Relaxed structures from a DFT study of one CH4 molecule in organosilicate glass (SiCOH) with CH2 as a quarter of its bridges (modelled as Si32C16O48H32)

They can include metastable forms, forms that only their symmetry keeps from distorting, and reference structures, such as a clean host or a free molecule. Many lattices were held, and may come from another functional. Learned potentials proposed many of the starting structures, and made any amorphous part.

A cell of the film with one added CH4 (17 C, 36 H, 48 O and 32 Si atoms), relaxed in r2SCAN+rVV10:
133
Lattice="11.7516 0.0653 0.281 0.067 12.158 -0.0849 0.2799 -0.0834 11.991" pbc="T T T"
H 5.135 3.317 0.145
O 7.242 6.006 0.178
H 4.818 8.011 0.2
C 4.561 11.642 0.178
H 5.168 0.347 0.337
O 1.999 0.643 0.642
Si 2.805 6.606 0.554
C 4.579 7.084 0.737
Si 8.147 7.222 0.767
C 5.242 4.077 0.932
O 7.265 10.425 0.914
Si 1.7 2.175 1.066
O 0.167 10.88 1.144
O 1.728 7.679 1.165
O 2.677 5.239 1.456
H 6.095 3.769 1.552
O 9.443 6.651 1.556
Si 10.311 11.137 1.573
H 9.379 1.283 1.824
O 0.282 2.215 1.807
H 4.756 7.274 1.802
O 7.181 7.985 1.853
Si 4.235 11.014 1.892
O 2.899 2.706 2.02
Si 3.72 4.113 1.994
O 2.703 10.524 2.017
Si 6.753 9.517 2.159
O 5.163 9.718 2.278
O 9.783 9.847 2.447
C 9.829 0.572 2.529
Si 1.155 10.733 2.451
Si 1.153 7.79 2.686
O 4.581 12.155 2.995
Si 10.044 6.515 3.07
O 11.624 6.879 3.103
O 0.717 9.295 3.096
H 9.069 0.361 3.294
Si 11.329 1.397 3.297
O 4.167 4.435 3.53
O 9.855 4.959 3.526
C 0.769 0.014 3.643
O 7.465 9.9 3.57
O 2.371 7.386 3.672
Si 9.028 9.443 3.83
H 1.713 0.509 3.907
C 9.132 7.64 4.225
H 8.103 7.264 4.306
H 0.438 11.803 4.516
Si 4.631 0.483 4.614
H 0.424 2.8 4.595
O 4.206 2.052 4.65
C 11.119 2.582 4.719
H 4.97 6.743 4.704
Si 4.719 3.565 4.778
O 6.348 3.585 4.811
H 7.078 0.733 4.907
Si 10.15 4.14 4.906
O 9.587 10.34 5.063
Si 2.627 7.082 5.239
H 9.606 7.506 5.206
H 6.554 11.316 5.343
C 6.264 0.233 5.448
O 3.575 11.873 5.448
H 10.859 1.983 5.603
O 1.805 5.712 5.551
C 4.418 6.97 5.628
O 8.772 3.775 5.675
O 10.945 5.21 5.863
H 4.761 7.952 5.976
Si 7.237 3.818 6.188
O 4.257 4.224 6.185
O 1.996 8.245 6.204
H 7.188 6.288 6.415
Si 0.541 5.284 6.47
O 11.191 8.904 6.623
Si 10.144 10.14 6.572
Si 4.86 5.624 6.822
O 2.053 1.44 6.923
C 6.72 5.446 6.942
O 10.943 11.512 6.942
Si 3.178 0.277 7.027
O 0.904 3.822 7.042
Si 6.166 0.85 7.215
Si 0.711 8.278 7.197
H 7.903 9.427 7.278
C 6.953 2.508 7.487
O 4.57 0.876 7.619
Si 1.006 2.387 7.709
C 0.329 6.567 7.786
C 8.783 9.834 7.793
O 2.676 11.234 7.849
H 7.945 2.302 7.92
O 11.281 1.765 7.995
H 7.058 5.486 7.986
O 6.946 11.964 8.181
H 6.376 2.974 8.302
O 4.124 5.817 8.267
Si 10.894 0.249 8.387
H 5.979 8.351 8.362
H 4.229 8.687 8.368
O 1.031 9.27 8.447
H 11.081 6.581 8.515
H 9.138 9.04 8.465
H 1.051 6.33 8.58
Si 8.25 11.276 8.834
C 5.175 8.881 8.879
H 5.377 9.953 8.886
O 9.41 0.201 9.025
Si 1.601 10.714 8.954
O 0.333 11.746 9.026
O 1.454 2.56 9.238
O 3.76 3.697 9.83
Si 4.043 5.303 9.805
H 5.121 8.504 9.904
Si 2.675 2.591 10.273
H 2.584 7.205 10.279
O 3.388 1.136 10.37
O 7.913 10.799 10.351
O 5.515 5.51 10.484
H 8.325 7.99 10.507
H 3.152 9.78 10.514
C 2.403 10.58 10.595
H 1.762 5.69 10.655
C 2.722 6.216 10.742
H 9.96 8.168 11.143
H 1.659 10.238 11.327
C 8.899 8.306 11.389
Si 3.257 12.051 11.353
H 5.376 10.809 11.575
O 2.009 2.985 11.7
Si 8.585 10.121 11.665
Si 5.917 5.614 12.08
O 9.951 10.911 12.069

A cell of the film with one added CH4 (17 C, 36 H, 48 O and 32 Si atoms), relaxed in r2SCAN+rVV10:
133
Lattice="11.7516 0.0653 0.281 0.067 12.158 -0.0849 0.2799 -0.0834 11.991" pbc="T T T"
H 5.134 3.316 0.154
O 7.232 6.008 0.172
H 4.805 8.006 0.156
C 4.557 11.669 0.17
H 5.148 0.386 0.341
Si 2.796 6.608 0.545
O 1.986 0.651 0.621
C 4.57 7.091 0.717
Si 8.138 7.224 0.759
C 5.237 4.081 0.937
O 7.262 10.43 0.904
Si 1.694 2.183 1.055
O 0.162 10.88 1.129
O 1.72 7.682 1.157
O 2.671 5.245 1.453
O 9.435 6.656 1.548
H 6.089 3.78 1.561
Si 10.307 11.138 1.56
H 9.374 1.285 1.804
O 0.275 2.224 1.794
H 4.752 7.301 1.776
O 7.171 7.99 1.841
Si 4.228 11.028 1.879
O 2.891 2.71 2.014
Si 3.711 4.118 1.995
O 2.697 10.533 1.998
Si 6.745 9.522 2.147
O 5.156 9.731 2.262
O 9.778 9.853 2.442
Si 1.15 10.737 2.437
C 9.824 0.575 2.511
Si 1.148 7.794 2.679
O 4.498 0.009 3.071
Si 10.037 6.52 3.061
O 11.617 6.886 3.095
O 0.717 9.3 3.088
H 9.063 0.365 3.276
Si 11.322 1.402 3.281
O 4.152 4.441 3.532
O 9.852 4.963 3.513
C 0.762 0.019 3.627
O 7.456 9.902 3.559
O 2.367 7.385 3.664
Si 9.018 9.447 3.822
H 1.705 0.516 3.891
C 9.124 7.643 4.216
H 8.095 7.266 4.297
H 0.431 11.809 4.499
Si 4.617 0.492 4.606
O 4.193 2.061 4.649
H 0.41 2.79 4.598
C 11.106 2.581 4.708
H 4.979 6.779 4.709
Si 4.708 3.573 4.779
O 6.337 3.591 4.808
H 7.063 0.738 4.892
Si 10.144 4.144 4.894
O 9.568 10.344 5.06
Si 2.622 7.087 5.233
H 9.599 7.51 5.197
H 6.542 11.318 5.319
C 6.252 0.234 5.433
O 3.559 11.884 5.441
O 1.802 5.715 5.548
H 10.832 1.978 5.586
C 4.414 6.983 5.63
O 8.765 3.786 5.663
O 10.942 5.213 5.851
H 4.739 7.964 6
Si 7.232 3.818 6.183
O 4.248 4.233 6.187
O 1.986 8.252 6.19
H 7.194 6.284 6.431
Si 0.535 5.289 6.462
O 11.184 8.905 6.602
Si 10.134 10.138 6.564
Si 4.857 5.633 6.819
O 2.049 1.45 6.933
C 6.714 5.441 6.946
O 10.932 11.509 6.937
Si 3.172 0.284 7.023
O 0.894 3.826 7.033
Si 6.161 0.843 7.202
Si 0.702 8.284 7.183
H 7.909 9.385 7.305
C 6.967 2.493 7.471
O 4.566 0.88 7.61
Si 0.99 2.392 7.707
C 0.316 6.575 7.774
C 8.786 9.824 7.799
O 2.672 11.234 7.838
H 7.97 2.27 7.868
O 11.269 1.763 7.979
H 7.046 5.466 7.992
O 6.937 11.948 8.163
H 6.424 2.954 8.312
O 4.126 5.848 8.265
Si 10.885 0.249 8.38
O 1.013 9.279 8.433
H 9.715 4.272 8.458
H 11.061 6.592 8.489
H 9.171 9.051 8.479
H 1.024 6.336 8.579
Si 8.241 11.272 8.825
Si 1.594 10.718 8.941
O 9.4 0.2 9.02
O 0.328 11.754 9.02
O 1.421 2.57 9.241
C 9.605 4.32 9.545
O 3.739 3.703 9.796
H 9.032 5.206 9.826
Si 4.033 5.307 9.794
H 9.079 3.429 9.895
H 10.592 4.356 10.012
O 3.372 1.144 10.348
Si 2.659 2.6 10.258
H 2.562 7.2 10.271
O 7.9 10.799 10.344
O 5.504 5.497 10.48
H 8.317 7.99 10.497
H 3.196 9.806 10.454
C 2.422 10.579 10.572
H 1.753 5.68 10.652
C 2.709 6.214 10.736
H 9.953 8.162 11.132
H 1.708 10.194 11.312
Si 3.251 12.061 11.337
C 8.892 8.305 11.379
H 5.391 10.852 11.567
O 2.011 2.999 11.692
Si 8.579 10.121 11.654
Si 5.907 5.614 12.075
O 9.947 10.908 12.057

A cell of the film with one added CH4 (17 C, 36 H, 48 O and 32 Si atoms), relaxed in r2SCAN+rVV10:
133
Lattice="11.7516 0.0653 0.281 0.067 12.158 -0.0849 0.2799 -0.0834 11.991" pbc="T T T"
Si 5.618 5.697 0.099
H 5.142 3.315 0.199
O 7.225 6.006 0.178
H 4.795 8.009 0.154
C 4.559 11.671 0.17
H 5.149 0.389 0.336
H 7.307 1.599 0.534
Si 2.788 6.612 0.547
O 1.989 0.652 0.616
C 4.561 7.096 0.72
Si 8.132 7.224 0.76
O 7.264 10.437 0.905
Si 1.69 2.182 1.049
C 5.225 4.093 0.97
O 0.164 10.88 1.13
O 1.713 7.69 1.155
O 2.654 5.252 1.46
O 9.429 6.654 1.547
H 6.073 3.807 1.606
Si 10.308 11.136 1.56
H 9.38 1.282 1.803
O 0.268 2.218 1.784
H 4.741 7.313 1.778
O 7.167 7.994 1.841
Si 4.23 11.035 1.88
O 2.877 2.715 2.018
Si 3.691 4.128 2.01
O 2.7 10.54 2.003
Si 6.745 9.528 2.147
O 5.157 9.737 2.263
O 9.778 9.847 2.437
Si 1.152 10.74 2.44
C 9.824 0.571 2.512
Si 1.143 7.798 2.678
O 4.507 0.017 3.071
Si 10.033 6.52 3.06
O 11.611 6.892 3.094
O 0.718 9.304 3.093
H 9.059 0.364 3.272
Si 11.32 1.401 3.278
O 9.85 4.963 3.513
C 0.764 0.024 3.627
O 4.117 4.447 3.553
O 7.458 9.908 3.558
O 2.361 7.382 3.66
Si 9.019 9.444 3.818
H 1.708 0.523 3.887
C 9.115 7.641 4.212
H 8.084 7.267 4.284
H 0.436 11.815 4.501
Si 4.621 0.496 4.608
H 0.409 2.798 4.586
O 4.185 2.062 4.658
C 11.105 2.583 4.702
H 4.973 6.787 4.713
Si 4.692 3.577 4.79
O 6.322 3.601 4.805
H 7.066 0.756 4.898
Si 10.138 4.141 4.892
O 9.577 10.337 5.055
Si 2.613 7.081 5.229
H 9.581 7.505 5.197
H 6.552 11.333 5.322
C 6.256 0.248 5.437
O 3.568 11.876 5.438
O 1.797 5.706 5.54
H 10.84 1.98 5.583
C 4.403 6.986 5.633
O 8.755 3.777 5.653
O 10.934 5.206 5.855
H 4.722 7.969 6.004
Si 7.224 3.826 6.176
O 4.245 4.235 6.204
O 1.969 8.243 6.185
H 7.184 6.297 6.4
Si 0.533 5.277 6.459
O 11.162 8.881 6.62
Si 10.127 10.126 6.564
Si 4.856 5.64 6.824
O 2.045 1.435 6.924
C 6.716 5.457 6.931
O 10.941 11.489 6.936
Si 3.172 0.274 7.019
O 0.893 3.813 7.027
Si 6.157 0.856 7.208
Si 0.693 8.27 7.188
H 7.885 9.405 7.278
C 6.941 2.517 7.479
O 4.561 0.878 7.61
Si 0.99 2.379 7.7
C 0.324 6.556 7.78
C 8.763 9.827 7.784
O 2.674 11.222 7.833
H 7.931 2.318 7.918
O 11.267 1.752 7.971
H 7.06 5.497 7.972
O 6.934 11.969 8.176
H 6.359 2.986 8.289
O 4.138 5.86 8.275
Si 10.89 0.236 8.373
O 1.011 9.269 8.434
H 11.078 6.567 8.514
H 9.13 9.043 8.462
H 1.051 6.32 8.568
Si 8.235 11.273 8.822
Si 1.597 10.708 8.939
O 9.407 0.185 9.011
O 0.334 11.747 9.017
O 1.42 2.551 9.235
O 3.73 3.703 9.78
Si 4.03 5.306 9.799
O 3.381 1.143 10.344
Si 2.659 2.595 10.25
H 2.558 7.199 10.272
O 7.902 10.792 10.339
O 5.496 5.484 10.496
H 8.319 7.99 10.498
H 3.202 9.804 10.456
C 2.425 10.576 10.57
H 1.747 5.679 10.654
C 2.704 6.212 10.739
H 7.197 1.743 10.8
H 9.951 8.164 11.14
H 8.868 1.38 11.292
H 1.713 10.193 11.312
Si 3.256 12.061 11.333
C 8.889 8.305 11.382
C 7.955 1.905 11.572
H 5.395 10.852 11.57
O 2.014 2.996 11.685
H 8.157 2.974 11.669
Si 8.58 10.122 11.654
O 9.951 10.907 12.054

A cell of the film with one added CH4 (17 C, 36 H, 48 O and 32 Si atoms), relaxed in r2SCAN+rVV10:
133
Lattice="11.7516 0.0653 0.281 0.067 12.158 -0.0849 0.2799 -0.0834 11.991" pbc="T T T"
H 5.135 3.314 0.137
O 7.227 6.009 0.163
H 4.793 8.004 0.154
C 4.554 11.645 0.164
H 5.156 0.354 0.328
Si 2.787 6.6 0.529
O 1.979 0.641 0.6
C 4.559 7.085 0.709
Si 8.128 7.227 0.754
C 5.233 4.078 0.922
O 7.243 10.428 0.907
Si 1.69 2.174 1.028
O 1.708 7.67 1.142
O 0.146 10.879 1.118
O 2.66 5.234 1.432
H 6.083 3.778 1.549
O 9.42 6.665 1.552
Si 10.292 11.145 1.557
H 9.363 1.293 1.8
O 0.27 2.22 1.768
H 4.739 7.29 1.769
O 7.156 7.986 1.837
Si 4.219 11.016 1.873
O 2.888 2.699 1.988
Si 3.704 4.11 1.974
O 2.685 10.531 1.989
Si 6.729 9.516 2.148
O 5.139 9.717 2.265
O 9.763 9.864 2.444
Si 1.137 10.733 2.424
C 9.816 0.585 2.506
Si 1.138 7.787 2.664
O 4.566 12.16 2.973
Si 10.025 6.522 3.061
O 11.607 6.879 3.087
O 0.706 9.293 3.071
H 9.06 0.378 3.276
Si 11.321 1.407 3.265
O 4.141 4.432 3.513
O 9.834 4.965 3.51
C 0.751 0.016 3.614
O 7.439 9.897 3.559
O 2.353 7.377 3.652
Si 9.004 9.451 3.822
H 1.696 0.503 3.889
C 9.118 7.649 4.217
H 8.09 7.27 4.298
H 0.407 11.807 4.482
Si 4.614 0.486 4.593
O 4.182 2.054 4.635
H 0.423 2.822 4.553
C 11.12 2.593 4.688
H 4.957 6.797 4.694
Si 4.699 3.566 4.761
O 6.328 3.58 4.788
H 7.058 0.742 4.893
Si 10.135 4.139 4.886
O 9.546 10.351 5.061
Si 2.601 7.083 5.223
H 9.592 7.517 5.199
H 6.538 11.322 5.322
C 6.244 0.238 5.43
O 3.556 11.869 5.42
O 1.784 5.711 5.541
H 10.874 1.991 5.575
O 8.757 3.756 5.648
C 4.394 6.988 5.619
O 10.923 5.208 5.85
H 4.713 7.968 5.996
Si 7.222 3.812 6.162
O 4.243 4.233 6.167
O 1.958 8.25 6.174
H 7.182 6.283 6.365
Si 0.517 5.288 6.46
O 11.156 8.908 6.604
Si 10.11 10.144 6.566
Si 4.853 5.634 6.797
O 2.023 1.445 6.867
C 6.713 5.449 6.904
O 10.912 11.514 6.937
Si 3.15 0.284 6.991
O 0.88 3.831 7.046
Si 6.139 0.852 7.197
Si 0.68 8.285 7.175
H 7.886 9.391 7.311
C 6.93 2.51 7.468
O 4.538 0.887 7.588
Si 0.987 2.381 7.681
C 0.298 6.576 7.769
C 8.762 9.835 7.802
O 2.641 11.248 7.818
H 7.919 2.305 7.909
H 7.057 5.499 7.945
O 11.259 1.766 7.98
O 4.136 5.843 8.249
O 6.912 11.963 8.166
H 6.348 2.982 8.276
Si 10.865 0.254 8.38
O 1 9.281 8.422
H 11.047 6.589 8.493
H 9.15 9.067 8.487
H 1.012 6.34 8.571
Si 8.218 11.285 8.826
Si 1.575 10.722 8.928
O 9.379 0.211 9.017
O 0.305 11.75 9.02
O 1.46 2.518 9.206
O 3.748 3.701 9.78
Si 4.038 5.306 9.779
Si 2.68 2.585 10.239
H 11.355 4.279 10.25
H 2.567 7.198 10.253
O 7.879 10.809 10.345
O 3.411 1.14 10.35
H 3.195 9.807 10.418
O 5.506 5.499 10.469
H 8.315 7.993 10.492
C 2.42 10.578 10.55
H 1.757 5.675 10.623
H 9.739 4.885 10.715
C 2.712 6.21 10.717
C 10.775 4.76 11.039
H 9.944 8.179 11.137
H 11.202 5.738 11.274
H 1.715 10.187 11.295
Si 3.258 12.052 11.325
C 8.881 8.314 11.378
H 5.377 10.818 11.563
O 2.01 2.986 11.663
Si 8.559 10.128 11.654
H 10.803 4.142 11.938
Si 5.902 5.613 12.065
O 9.924 10.918 12.057

A cell of the film with one added CH4 (17 C, 36 H, 48 O and 32 Si atoms), relaxed in r2SCAN+rVV10:
133
Lattice="11.7516 0.0653 0.281 0.067 12.158 -0.0849 0.2799 -0.0834 11.991" pbc="T T T"
H 5.206 0.306 0.161
Si 2.841 6.567 0.383
O 2.034 0.605 0.471
C 4.615 7.044 0.568
Si 8.183 7.182 0.593
O 7.302 10.386 0.74
C 5.278 4.038 0.766
Si 1.734 2.137 0.895
O 1.765 7.642 0.993
O 0.204 10.842 0.971
O 2.711 5.202 1.287
H 6.129 3.731 1.389
O 9.479 6.61 1.382
Si 10.348 11.097 1.399
O 0.316 2.177 1.636
H 4.793 7.232 1.632
H 9.413 1.243 1.651
O 7.218 7.946 1.678
Si 4.271 10.976 1.72
O 2.933 2.669 1.849
Si 3.754 4.076 1.826
O 2.739 10.486 1.845
Si 6.789 9.478 1.985
O 5.201 9.681 2.105
O 9.82 9.806 2.272
Si 1.191 10.694 2.279
C 9.864 0.531 2.355
Si 1.19 7.753 2.513
O 4.617 12.117 2.824
Si 10.082 6.474 2.895
O 11.662 6.84 2.928
O 0.753 9.256 2.925
H 9.104 0.32 3.12
Si 11.364 1.357 3.125
O 4.199 4.397 3.362
O 9.895 4.918 3.35
O 7.502 9.859 3.396
C 0.871 12.133 3.386
O 2.409 7.349 3.499
H 1.748 0.471 3.735
Si 9.065 9.401 3.655
C 9.17 7.599 4.05
H 8.141 7.222 4.132
H 0.472 11.765 4.343
Si 4.668 0.446 4.443
H 0.455 2.752 4.431
O 4.241 2.014 4.48
C 11.15 2.539 4.548
H 5.013 6.712 4.536
Si 4.754 3.527 4.609
O 6.383 3.55 4.641
H 7.113 0.7 4.733
Si 10.187 4.101 4.732
O 9.625 10.299 4.888
H 9.645 7.466 5.031
Si 2.665 7.044 5.066
H 6.593 11.281 5.169
C 6.302 0.198 5.275
O 3.614 11.834 5.279
H 10.883 1.94 5.43
O 1.846 5.672 5.376
O 8.808 3.744 5.502
C 4.456 6.934 5.458
O 10.987 5.169 5.687
H 4.795 7.916 5.813
Si 7.273 3.783 6.017
O 4.293 4.187 6.017
O 2.032 8.205 6.031
H 7.225 6.253 6.249
Si 0.582 5.243 6.295
Si 10.181 10.099 6.397
O 11.227 8.863 6.452
Si 4.896 5.587 6.652
O 2.094 1.4 6.756
C 6.755 5.41 6.773
O 10.979 11.472 6.766
Si 3.219 0.237 6.859
O 0.947 3.781 6.866
Si 6.206 0.813 7.043
Si 0.748 8.238 7.025
H 7.933 9.402 7.094
C 6.994 2.471 7.314
O 4.61 0.838 7.45
Si 1.043 2.346 7.537
C 0.367 6.525 7.612
C 8.816 9.796 7.615
H 7.986 2.265 7.746
O 2.718 11.191 7.679
O 11.318 1.725 7.815
H 7.092 5.447 7.818
O 6.986 11.928 8.009
H 6.417 2.936 8.13
O 4.161 5.783 8.097
Si 10.933 0.209 8.21
H 6.036 8.364 8.182
H 4.282 8.676 8.203
H 11.118 6.539 8.338
H 9.161 8.992 8.281
O 1.067 9.23 8.274
H 1.087 6.289 8.407
C 5.226 8.859 8.723
Si 8.289 11.237 8.66
H 5.414 9.933 8.777
Si 1.639 10.674 8.781
O 0.373 11.708 8.849
O 9.45 0.16 8.852
O 1.483 2.518 9.068
Si 4.076 5.264 9.633
O 3.789 3.658 9.653
H 5.179 8.436 9.73
Si 2.707 2.551 10.101
H 2.619 7.166 10.108
O 3.422 1.097 10.197
O 7.951 10.76 10.178
O 5.547 5.465 10.315
H 8.363 7.951 10.332
H 3.181 9.738 10.351
C 2.436 10.542 10.425
H 1.796 5.652 10.487
C 2.757 6.177 10.572
H 9.998 8.128 10.969
C 8.936 8.266 11.215
H 1.686 10.206 11.155
Si 3.291 12.012 11.182
H 5.408 10.767 11.403
O 2.044 2.946 11.528
Si 8.622 10.081 11.491
Si 5.952 5.573 11.911
O 9.989 10.871 11.895
H 5.452 3.193 11.972
O 7.557 5.883 11.995
H 5.134 7.887 12.022
C 4.876 11.519 11.996

A cell of the film with one added CH4 (17 C, 36 H, 48 O and 32 Si atoms), relaxed in r2SCAN+rVV10:
133
Lattice="11.7516 0.0653 0.281 0.067 12.158 -0.0849 0.2799 -0.0834 11.991" pbc="T T T"
H 5.271 3.405 0.235
C 4.523 11.722 0.213
H 5.09 0.456 0.386
Si 2.849 6.666 0.562
O 1.956 0.693 0.668
C 4.614 7.194 0.655
Si 8.203 7.336 0.708
C 5.337 4.196 0.996
O 7.31 10.588 0.951
Si 1.722 2.238 1.086
O 1.809 7.763 1.186
O 0.169 10.97 1.153
O 2.753 5.316 1.494
H 6.188 3.937 1.64
O 9.454 6.744 1.558
Si 10.32 11.282 1.561
H 4.81 7.501 1.684
O 7.205 8.134 1.718
H 9.463 1.456 1.776
O 0.355 2.331 1.911
O 3.001 2.742 1.94
Si 4.21 11.072 1.92
Si 3.78 4.168 2.015
Si 6.779 9.624 2.144
O 2.683 10.564 2.057
O 5.186 9.804 2.274
C 9.852 0.724 2.496
O 9.771 10.017 2.453
Si 1.13 10.785 2.474
Si 1.184 7.841 2.685
H 7.433 5.765 2.89
H 5.69 6.105 3.017
O 11.696 6.87 3.02
O 4.453 0.039 3.133
Si 10.096 6.591 3.055
O 0.677 9.33 3.081
H 9.049 0.535 3.221
Si 11.339 1.488 3.341
O 9.847 5.047 3.536
C 6.642 6.141 3.536
O 4.115 4.404 3.59
O 7.473 9.892 3.592
C 0.733 0.057 3.684
O 2.37 7.474 3.726
H 6.843 7.165 3.825
Si 9.068 9.555 3.838
H 1.678 0.531 3.981
C 9.398 7.796 4.27
H 6.588 5.503 4.405
H 0.375 11.837 4.541
Si 4.531 0.496 4.676
O 4.012 2.039 4.732
H 0.36 2.876 4.695
C 11.067 2.653 4.767
H 8.512 7.378 4.757
H 6.981 0.767 4.949
O 6.216 3.411 4.943
Si 4.594 3.526 4.859
Si 10.079 4.209 4.921
H 4.91 6.982 4.861
H 10.171 7.82 5.049
O 9.55 10.485 5.087
Si 2.546 7.165 5.306
H 6.463 11.349 5.391
C 6.174 0.267 5.498
O 3.499 11.857 5.516
H 10.767 2.048 5.636
O 8.666 3.832 5.621
O 1.69 5.805 5.569
C 4.315 7.058 5.773
O 10.837 5.265 5.924
Si 7.168 3.783 6.243
O 4.132 4.26 6.225
O 1.89 8.331 6.246
H 4.585 8.007 6.256
Si 0.448 5.353 6.506
H 7.122 6.26 6.498
Si 10.08 10.25 6.601
O 11.111 9.003 6.671
O 1.965 1.477 6.944
Si 4.77 5.641 6.865
C 6.625 5.412 6.985
O 10.895 11.604 6.997
Si 3.095 0.318 7.073
O 0.845 3.889 7.054
Si 0.616 8.355 7.25
Si 6.086 0.879 7.268
H 7.834 9.513 7.29
O 4.484 0.947 7.648
C 6.965 2.488 7.561
Si 0.949 2.457 7.733
C 0.234 6.635 7.827
C 8.712 9.921 7.807
H 7.966 2.221 7.93
O 2.592 11.291 7.915
H 6.932 5.425 8.039
O 11.218 1.851 8.065
O 6.831 11.976 8.238
O 4.067 5.842 8.322
Si 10.827 0.333 8.445
H 6.461 2.961 8.419
H 9.082 9.122 8.463
O 0.927 9.336 8.51
H 0.952 6.399 8.625
H 10.985 6.647 8.553
Si 8.175 11.346 8.861
O 9.323 0.289 9.041
Si 1.513 10.775 9.017
O 1.435 2.65 9.246
O 12.003 11.883 9.378
O 3.77 3.702 9.877
Si 4.032 5.31 9.851
Si 2.643 2.629 10.292
H 2.544 7.186 10.289
O 3.319 1.157 10.378
O 7.872 10.879 10.386
O 5.518 5.521 10.494
H 8.467 8.137 10.463
H 3.149 9.847 10.469
C 2.371 10.61 10.629
H 1.76 5.666 10.736
C 2.708 6.218 10.784
H 10.069 8.363 11.165
C 8.995 8.446 11.375
H 1.685 10.202 11.382
Si 3.21 12.089 11.383
H 5.377 10.919 11.612
O 1.965 3.032 11.711
Si 8.607 10.247 11.685
H 5.08 7.986 12.008
Si 5.97 5.708 12.069
O 7.575 6.044 12.088
O 9.969 11.06 12.054

A cell of the film with one added CH4 (17 C, 36 H, 48 O and 32 Si atoms), relaxed in r2SCAN+rVV10:
133
Lattice="12.08 0.0068 0.0927 0.0092 11.5785 -0.2185 0.0942 -0.2168 11.8765" pbc="T T T"
H 5.927 10.109 -0.11
O 8.789 7.125 0.036
O 8.523 0.607 0.196
C 5.641 9.148 0.317
O 2.395 2.042 0.377
H 10.291 3.953 0.352
H 1.27 9.527 0.387
C 6.631 5.387 0.469
H 6.539 8.596 0.604
Si 8.485 5.619 0.661
O 11.19 7.977 0.721
H 3.862 6.674 0.77
Si 3.251 0.818 1.015
Si 1.518 3.266 0.987
H 5.005 9.315 1.189
O 4.723 1.323 1.401
C 1.447 9.303 1.437
H 2.477 8.938 1.526
Si 11.397 1.447 1.669
O 7.139 2.202 1.73
Si 8.27 1.015 1.759
C 4.005 6.436 1.835
O 1.076 6.519 1.823
Si 0.256 7.944 1.807
O 0.323 2.68 1.905
O 2.416 4.198 1.911
H 6.913 10.63 1.93
Si 5.539 5.366 1.989
O 11.969 0.043 2.248
O 5.168 3.806 2.327
H 4.236 7.386 2.333
O 2.526 0.27 2.358
Si 5.648 2.262 2.383
Si 2.399 5.734 2.403
C 9.101 5.78 2.431
H 9.658 6.725 2.423
Si 1.262 10.859 2.386
C 9.792 1.786 2.464
H 9.621 2.869 2.454
C 7.638 11.173 2.553
H 9.843 5.01 2.678
H 8.453 10.465 2.761
O 6.364 5.985 3.27
H 9.892 1.503 3.522
H 10.679 8.887 3.469
C 11.572 8.255 3.575
Si 7.889 5.843 3.832
O 2.257 5.604 4.02
H 11.255 7.312 4.04
O 1.152 10.548 3.982
C 5.673 1.57 4.096
H 4.826 10.178 4.143
Si 6.761 0.058 4.362
H 4.651 1.35 4.434
O 8.046 4.402 4.619
O 2.096 8.169 4.574
Si 0.726 9.095 4.601
H 6.243 9.257 4.602
H 7.928 8.175 4.681
H 6.041 2.372 4.752
C 5.728 10.21 4.778
C 8.175 7.191 5.095
Si 2.196 6.669 5.209
H 9.262 7.218 5.285
O 7.969 0.359 5.465
O 0.871 6.463 6.127
O 3.501 6.497 6.126
H 0.546 1.833 6.242
Si 8.34 4.122 6.184
H 0.805 3.57 6.439
O 9.95 4.011 6.436
C 0.155 9.234 6.351
H 11.221 9.659 6.481
Si 5.078 10.221 6.5
O 7.668 2.71 6.614
Si 8.352 1.242 6.757
Si 7.462 6.891 6.797
O 4.055 8.982 6.772
O 9.958 1.454 6.932
C 0.421 2.671 6.939
O 5.868 7.119 6.94
H 0.823 9.926 6.883
O 4.258 0.035 6.973
O 7.683 5.293 7.064
Si 4.322 7.43 7.153
Si 0.242 7.568 7.162
Si 10.696 2.868 7.346
O 10.871 6.996 7.631
H 8.533 8.894 7.691
O 6.215 10.13 7.687
O 7.85 0.565 8.117
C 8.279 7.912 8.106
O 2.89 1.821 8.26
O 1.218 7.681 8.447
Si 3.855 0.549 8.471
Si 1.398 2.414 8.485
O 3.805 7.133 8.668
Si 6.789 11.256 8.729
Si 9.749 7.095 8.8
O 10.366 3.213 8.923
H 7.542 8.087 8.9
O 3.015 10.918 8.948
H 10.595 10.371 9.019
O 1.652 3.884 9.129
H 9.942 0.425 9.204
H 5.78 1.843 9.3
O 9.287 5.612 9.268
C 5.402 0.824 9.462
O 0.58 1.422 9.483
Si 2.425 7.42 9.48
C 10.372 11.241 9.652
O 7.628 10.526 9.921
Si 10.206 4.472 9.961
O 10.458 7.88 10.046
O 11.651 5.225 10.12
Si 1.104 4.822 10.316
O 2.039 6.151 10.422
O 2.635 8.747 10.389
Si 2.494 10.363 10.365
H 5.18 0.733 10.531
Si 11.916 0.371 10.56
O 0.936 10.765 10.581
Si 8.993 10.785 10.812
H 5.173 8.366 11.448
H 8.869 3.162 11.549
C 9.525 4.041 11.618
Si 10.026 8.004 11.607
O 3.403 11.003 11.555
O 1.067 3.959 11.666
H 6.402 5.983 11.681
O 9.38 9.492 11.742
H 6.539 4.237 11.798
O 11.497 1.144 11.923
